Relaxed surfaces of ZnFe7Si4O16 (Pc)

Miller indices refer to the conventional cell with roughly a = 7.8 Å, b = 10.5 Å, c = 7.8 Å, beta = 103.2°. A slab's termination, or an adsorbate's site, needn't be the most stable one. Unless it was free, the lattice is the bulk crystal's, which may come from another functional.

A (010) slab with H2O added as an adsorbate (Fe14H2O33Si8Zn2), relaxed in r2SCAN+U with the first 18 atoms held:
59
Lattice="7.7664 0 0 -1.7495 7.5748 0 0 0 23.969" pbc="T T F"
Fe 0.496 3.074 6.222
O 4.322 0.869 6.334
O 2.254 2.479 6.329
O -0.476 4.656 6.333
O 5.257 6.309 6.338
Zn 3.545 6.912 6.33
Si 2.894 1.173 7.049
Si 5.873 4.985 7.053
O 4.881 3.728 7.239
O 0.144 7.497 7.238
O -0.336 2.029 7.667
O 2.659 5.793 7.68
Fe 5.351 1.937 8.104
Fe 3.026 3.752 8.094
Fe 0.588 5.695 8.091
Fe -1.704 7.554 8.106
O 3.321 1.733 8.563
O 6.322 5.527 8.567
O 5.861 0.043 9.025
O 1.108 3.843 9.074
Si 0.095 2.579 9.188
Si 3.101 6.348 9.191
O 0.683 1.229 9.888
O 6.416 2.854 9.882
O 3.7 5.017 9.908
O 1.668 6.64 9.907
Fe 2.645 0.891 10.386
Fe 5.652 4.677 10.411
Fe 6.55 0.877 11.067
Fe 1.778 4.673 11.093
O 4.606 1.237 11.556
O 2.555 2.847 11.563
O -0.176 4.993 11.597
O 5.548 6.615 11.6
Si 3.991 2.566 12.28
Si -0.769 6.341 12.288
O 1.99 0.036 12.384
O 4.996 3.834 12.444
O 7.224 1.708 12.902
O 2.442 5.51 12.967
Fe 2.201 7.525 13.252
Fe 1.469 1.907 13.367
Fe -0.843 3.745 13.419
Fe 4.498 5.662 13.441
O 3.526 1.954 13.754
O -1.179 5.811 13.824
O 4 7.497 14.248
O 1.024 3.701 14.275
Si 6.751 1.188 14.414
Si 2.052 4.929 14.486
O 6.102 2.522 15.074
O 3.491 4.537 15.136
O 0.388 0.837 15.16
Fe -0.337 6.861 15.244
Zn 4.257 2.83 15.345
O 1.438 6.234 15.275
H 3.88 0.312 16.096
O 3.874 1.16 16.596
H 4.589 1.062 17.234
